Relaxed structures from a DFT study of the aqueous cleavage of the Ge-H bond of GeH(GeH3)2-H (a cluster model of germanium) by water; 1 further explicit water

They can include metastable forms and fragments. Learned potentials proposed many of the starting structures.

The reactants' complex (3 Ge, 12 H and 2 O atoms, singlet), relaxed in B3LYP-D4 in a continuum of water:
17
pbc="F F F"
Ge 0.111 2.55 -0.356
Ge -0.559 0.406 -1.297
Ge 1.232 -1.24 -1.156
H -1.827 -0.106 -0.578
O -1.483 -2.453 1.323
O -0.024 -0.334 2.428
H 1.443 3.018 -0.98
H 0.312 2.444 1.171
H -0.953 3.637 -0.623
H -0.932 0.603 -2.785
H 1.858 -1.27 0.254
H 0.725 -2.66 -1.486
H 2.349 -0.882 -2.159
H 0.819 -0.372 1.948
H -1.682 -2.172 0.418
H -0.989 -1.692 1.704
H -0.399 0.524 2.173

The products' complex (3 Ge, 12 H and 2 O atoms, singlet), relaxed in B3LYP-D4 in a continuum of water:
17
pbc="F F F"
Ge 0.132 -1.107 1.741
Ge 0.336 -0.72 -0.663
Ge -1.744 -0.964 -1.918
H -1.554 2.686 0.235
O 0.946 1.016 -0.893
O 3.017 1.455 0.884
H -0.305 -2.561 2.012
H 1.478 -0.853 2.452
H -0.926 -0.155 2.333
H 1.5 -1.519 -1.285
H -1.561 -0.467 -3.367
H -2.162 -2.448 -1.946
H -2.863 -0.145 -1.247
H -1.634 1.964 0.467
H 0.254 1.652 -0.651
H 2.282 1.321 0.239
H 2.805 0.845 1.608
